Relaxed structures from a DFT study of the aqueous cleavage of the Si-O bond of Si(OSiH3)2(NH2)-OSiH3 (a cluster model of silicon oxynitride) by water; 3 further explicit waters

They can include metastable forms and fragments. Learned potentials proposed many of the starting structures.

The reactants' complex (19 H, 1 N, 7 O and 4 Si atoms, singlet), relaxed in B3LYP-D4 in a continuum of water:
31
pbc="F F F"
N -1.887 -1.145 0.505
Si -0.509 -0.946 -0.491
O -0.756 0.383 -1.416
Si -1.016 0.791 -3.005
O 0.768 -0.71 0.474
Si 2.335 -1.004 0.886
O -0.225 -2.204 -1.481
Si 0.766 -3.039 -2.501
O -0.731 2.694 0.399
O 1.706 2.83 1.66
O -1.915 1.044 2.289
O 0.568 1.144 3.631
H -1.869 -1.945 1.14
H -2.791 -1.133 0.028
H -2.434 0.545 -3.353
H -0.694 2.228 -3.142
H -0.136 -0.024 -3.876
H 2.389 -1.419 2.305
H 3.125 0.233 0.688
H 2.874 -2.084 0.024
H 1.918 -2.193 -2.893
H -0.014 -3.416 -3.702
H 1.251 -4.258 -1.812
H -0.682 2.027 -0.31
H -1.231 2.229 1.11
H 2.37 2.38 1.116
H 0.873 2.802 1.124
H -1.986 0.249 1.694
H -2.792 1.166 2.682
H -0.326 1.064 3.238
H 1.051 1.71 2.99

The products' complex (19 H, 1 N, 7 O and 4 Si atoms, singlet), relaxed in B3LYP-D4 in a continuum of water:
31
pbc="F F F"
N -2.255 0.18 1.732
Si -0.719 -0.691 0.763
O 0.232 0.387 1.601
Si 1.848 0.555 1.865
O 0.621 -1.423 -0.072
Si 1.154 -2.975 -0.151
O -1.637 2.538 -0.855
Si -0.257 3.374 -0.507
O 1.855 -0.01 -2.105
O -1.479 -0.132 -0.613
O -0.604 -0.644 -3.141
O -1.14 -2.151 1.453
H -3.17 -0.201 1.472
H -2.173 0.102 2.75
H 2.451 -0.715 2.338
H 2.555 1.005 0.643
H 2.009 1.586 2.918
H 0.133 -3.887 -0.727
H 1.57 -3.495 1.175
H 2.339 -2.978 -1.046
H -0.016 3.466 0.956
H -0.441 4.74 -1.052
H 0.932 2.742 -1.135
H -1.615 1.547 -0.778
H 1.89 0.938 -1.904
H -2.29 1.182 1.524
H -1.122 -0.416 -1.492
H 1.487 -0.426 -1.291
H 0.337 -0.41 -2.95
H -0.582 -1.579 -3.397
H -1.915 -2.21 2.027

An intermediate (19 H, 1 N, 7 O and 4 Si atoms, singlet), relaxed in B3LYP-D4 in a continuum of water:
31
pbc="F F F"
N -0.227 -0.995 1.606
Si 0.206 -0.587 -0.309
O 0.363 -2.242 -0.462
Si 0.713 -3.175 -1.776
O 0.492 -0.313 -1.994
Si 1.487 0.613 -2.894
O -1.35 0.06 -0.385
Si -2.26 0.34 -1.746
O -2.037 1.984 1.552
O 1.467 0.367 0.169
O -0.293 1.943 3.661
O 2.051 0.869 2.78
H -0.44 -0.172 2.177
H -1.044 -1.608 1.655
H -0.34 -3.084 -2.817
H 2.027 -2.832 -2.371
H 0.771 -4.575 -1.287
H 1.132 0.412 -4.322
H 1.344 2.06 -2.58
H 2.914 0.239 -2.713
H -2.367 -0.874 -2.585
H -3.61 0.706 -1.251
H -1.735 1.47 -2.548
H -1.797 1.304 0.885
H -1.972 2.828 1.08
H 1.67 0.519 1.124
H 0.538 -1.489 2.074
H -0.945 1.963 2.915
H -0.724 1.434 4.363
H 1.231 1.287 3.148
H 2.737 1.549 2.848

An intermediate (19 H, 1 N, 7 O and 4 Si atoms, singlet), relaxed in B3LYP-D4 in a continuum of water:
31
pbc="F F F"
N 0.407 -1.743 1.276
Si 0.718 -0.375 0.264
O 1.862 0.778 0.604
Si 3.316 1.133 -0.081
O -0.443 0.093 -0.81
Si -1.77 0.855 -1.365
O 1.66 -1.241 -0.878
Si 1.418 -1.617 -2.449
O -0.335 0.633 1.714
O -2.216 -2.577 0.669
O -0.156 3.313 1.378
O -2.853 -0.263 1.983
H 1.012 -2.549 1.131
H 0.241 -1.6 2.27
H 3.795 2.382 0.558
H 3.19 1.362 -1.541
H 4.311 0.06 0.161
H -2.899 -0.103 -1.459
H -2.165 1.977 -0.478
H -1.481 1.393 -2.717
H 1.341 -0.409 -3.312
H 2.569 -2.438 -2.904
H 0.173 -2.407 -2.646
H -1.293 0.379 1.819
H -0.297 1.618 1.599
H -1.256 -2.344 0.805
H -2.353 -2.52 -0.289
H 0.684 3.482 0.922
H -0.836 3.597 0.746
H -3.567 0.238 1.561
H -2.778 -1.107 1.469

An intermediate (19 H, 1 N, 7 O and 4 Si atoms, singlet), relaxed in B3LYP-D4 in a continuum of water:
31
pbc="F F F"
N 0.041 -1.522 -0.693
Si -0.21 -0.2 0.429
O 1.563 0.202 0.288
Si 2.652 0.238 1.522
O -1.929 -0.524 0.586
Si -3.281 -1.124 -0.07
O 0.02 -0.392 2.083
Si -1.011 -0.85 3.278
O 0.508 -0.535 -3.234
O -0.527 1.373 -0.132
O 2.219 0.955 -2.01
O 0.958 3.139 -1.515
H -0.655 -2.265 -0.711
H 0.971 -1.937 -0.693
H 2.339 1.261 2.549
H 2.827 -1.081 2.178
H 3.953 0.609 0.901
H -3.814 -0.237 -1.143
H -4.327 -1.261 0.977
H -3.051 -2.468 -0.674
H -2.102 0.132 3.492
H -1.599 -2.19 3.033
H -0.201 -0.921 4.521
H -0.238 -0.019 -3.577
H 0.194 -0.915 -2.356
H -1.477 1.547 -0.195
H 0.339 2.574 -0.978
H 1.596 0.409 -2.615
H 2.01 0.596 -1.039
H 0.419 3.516 -2.228
H 1.815 1.891 -1.975
